Relaxed structures: Fm-3m Pt(100) on Fm-3m MgSe(100)

10 cells of Pt(100) on 5 of MgSe(100), with [021] along [01-3]; the film is strained by −2.1% and −2.1% in the plane and +3.1% along its normal. The learned potential PET-MAD placed the film on the substrate, for up to three pairs of terminations. DFT then relaxed up to 6 Å on each side of the interface, with the rest of the substrate held and the rest of the film rigid, and the same atoms of each slab alone.

The interface (Mg35Pt60Se35), relaxed in r2SCAN+rVV10:
130
Lattice="3.8544 7.7089 0 -7.7089 3.8544 0 0 0 43.2" pbc="T T F"
Se -1.921 1.92 7.119
Se -5.775 5.774 7.119
Se -1.921 5.774 7.119
Se 1.933 5.774 7.119
Se -1.921 9.629 7.119
Mg -3.849 3.851 7.332
Mg 0.005 3.851 7.332
Mg -3.849 7.705 7.332
Mg 0.005 7.705 7.332
Mg -3.849 11.56 7.332
Mg -1.926 1.928 9.856
Mg -5.781 5.783 9.856
Mg -1.926 5.783 9.856
Mg 1.928 5.783 9.856
Mg -1.926 9.637 9.856
Se -3.856 3.852 9.963
Se -0.002 3.852 9.963
Se -3.856 7.706 9.963
Se -0.002 7.706 9.963
Se 3.853 7.706 9.963
Mg 0 0 12.65
Se -1.927 1.927 12.65
Mg -3.854 3.854 12.65
Mg 0 3.854 12.65
Se -5.782 5.782 12.65
Se -1.927 5.782 12.65
Se 1.927 5.782 12.65
Mg -3.854 7.709 12.65
Mg 0 7.709 12.65
Se -1.927 9.636 12.65
Se 0 0 15.376
Mg -1.927 1.927 15.376
Se -3.854 3.854 15.376
Se 0 3.854 15.376
Mg -5.782 5.782 15.376
Mg -1.927 5.782 15.376
Mg 1.927 5.782 15.376
Se -3.854 7.709 15.376
Se 0 7.709 15.376
Mg -1.927 9.636 15.376
Mg 0 0 18.101
Se -1.927 1.927 18.101
Mg -3.854 3.854 18.101
Mg 0 3.854 18.101
Se -5.782 5.782 18.101
Se -1.927 5.782 18.101
Se 1.927 5.782 18.101
Mg -3.854 7.709 18.101
Mg 0 7.709 18.101
Se -1.927 9.636 18.101
Mg -1.926 1.928 20.714
Mg -5.765 5.803 20.758
Mg -1.947 5.796 20.759
Mg 1.949 5.767 20.759
Mg -1.94 9.615 20.759
Se 0.003 0.048 20.874
Se -3.856 3.807 20.874
Se -0.046 3.857 20.873
Se -3.852 7.709 20.856
Se 0.049 7.707 20.875
Se -1.993 5.571 23.449
Se -5.988 5.848 23.447
Se 1.997 5.985 23.449
Se -1.721 9.566 23.45
Mg -4.129 4.061 23.826
Mg 0.21 4.126 23.827
Mg -0.207 7.432 23.821
Mg -3.854 7.704 23.805
Mg -3.58 11.356 23.819
Se -1.927 1.92 24.65
Pt 2.68 5.404 25.794
Pt -2.682 6.143 25.793
Pt -5.412 6.527 25.794
Pt -2.297 8.874 25.793
Pt -0.347 3.114 26.178
Pt -3.123 3.499 26.178
Pt -5.782 3.846 26.177
Pt -0.001 5.774 26.178
Pt 3.123 8.047 26.177
Pt 0.347 8.432 26.178
Pt -3.854 7.701 27.791
Pt 1.212 4.182 28.061
Pt -4.191 5.058 28.061
Pt -1.212 7.364 28.061
Pt -3.518 10.343 28.061
Pt -1.927 1.918 28.225
Pt -1.53 4.662 28.165
Pt -6.893 5.375 28.164
Pt 1.53 6.884 28.164
Pt -0.816 10.025 28.164
Pt -0.344 3.066 30.145
Pt -3.075 3.502 30.145
Pt -5.782 3.845 30.139
Pt 0 5.773 30.139
Pt -2.7 6.199 30.091
Pt -5.355 6.545 30.091
Pt 3.075 8.044 30.145
Pt 0.344 8.479 30.145
Pt -2.354 8.855 30.091
Pt -5.009 9.2 30.091
Pt -1.927 1.918 32.132
Pt 1.156 4.231 32.132
Pt -1.542 4.616 32.132
Pt -4.24 5.002 32.132
Pt -6.938 5.387 32.132
Pt 1.542 6.929 32.132
Pt -1.156 7.314 32.132
Pt -3.854 7.7 32.132
Pt -0.771 10.012 32.132
Pt -3.469 10.398 32.132
Pt -0.386 3.074 34.154
Pt -3.084 3.459 34.154
Pt -5.782 3.845 34.154
Pt -0.001 5.772 34.154
Pt -2.699 6.158 34.154
Pt -5.397 6.543 34.154
Pt 3.083 8.085 34.154
Pt 0.385 8.47 34.154
Pt -2.313 8.856 34.154
Pt -5.011 9.241 34.154
Pt -1.927 1.919 36.126
Pt 1.157 4.232 36.126
Pt -1.542 4.618 36.126
Pt -4.24 5.003 36.126
Pt -6.938 5.388 36.126
Pt 1.542 6.93 36.126
Pt -1.156 7.316 36.126
Pt -3.854 7.701 36.126
Pt -0.771 10.014 36.126
Pt -3.469 10.399 36.126

The strained slab of Fm-3m Pt(100) alone (Pt60), relaxed in r2SCAN+rVV10:
60
Lattice="3.8544 7.7089 0 -7.7089 3.8544 0 0 0 23.04" pbc="T T F"
Pt -0.379 3.073 6.538
Pt -3.077 3.459 6.538
Pt -5.775 3.844 6.538
Pt 0.006 5.771 6.538
Pt -2.692 6.157 6.538
Pt -5.39 6.542 6.538
Pt 3.09 8.084 6.538
Pt 0.392 8.469 6.538
Pt -2.306 8.855 6.538
Pt -5.004 9.24 6.538
Pt -1.921 1.915 8.51
Pt 1.163 4.227 8.51
Pt -1.536 4.613 8.51
Pt -4.234 4.999 8.51
Pt -6.932 5.384 8.509
Pt 1.548 6.926 8.51
Pt -1.15 7.311 8.51
Pt -3.848 7.697 8.51
Pt -0.765 10.009 8.51
Pt -3.463 10.395 8.509
Pt -0.379 3.069 10.519
Pt -3.078 3.454 10.519
Pt -5.776 3.84 10.519
Pt 0.006 5.767 10.519
Pt -2.692 6.152 10.519
Pt -5.39 6.538 10.519
Pt 3.09 8.08 10.519
Pt 0.392 8.465 10.519
Pt -2.307 8.851 10.519
Pt -5.005 9.236 10.519
Pt -1.921 1.911 12.527
Pt 1.163 4.223 12.527
Pt -1.535 4.609 12.527
Pt -4.234 4.994 12.527
Pt -6.932 5.38 12.527
Pt 1.548 6.922 12.527
Pt -1.15 7.307 12.527
Pt -3.848 7.693 12.527
Pt -0.765 10.005 12.527
Pt -3.463 10.391 12.527
Pt -0.38 3.067 14.549
Pt -3.078 3.452 14.549
Pt -5.776 3.838 14.549
Pt 0.006 5.765 14.549
Pt -2.692 6.15 14.549
Pt -5.391 6.536 14.549
Pt 3.089 8.078 14.549
Pt 0.391 8.463 14.549
Pt -2.307 8.848 14.549
Pt -5.005 9.234 14.549
Pt -1.921 1.912 16.521
Pt 1.163 4.225 16.521
Pt -1.535 4.61 16.521
Pt -4.233 4.996 16.521
Pt -6.932 5.381 16.521
Pt 1.548 6.923 16.521
Pt -1.15 7.308 16.521
Pt -3.848 7.694 16.521
Pt -0.764 10.007 16.521
Pt -3.463 10.392 16.521
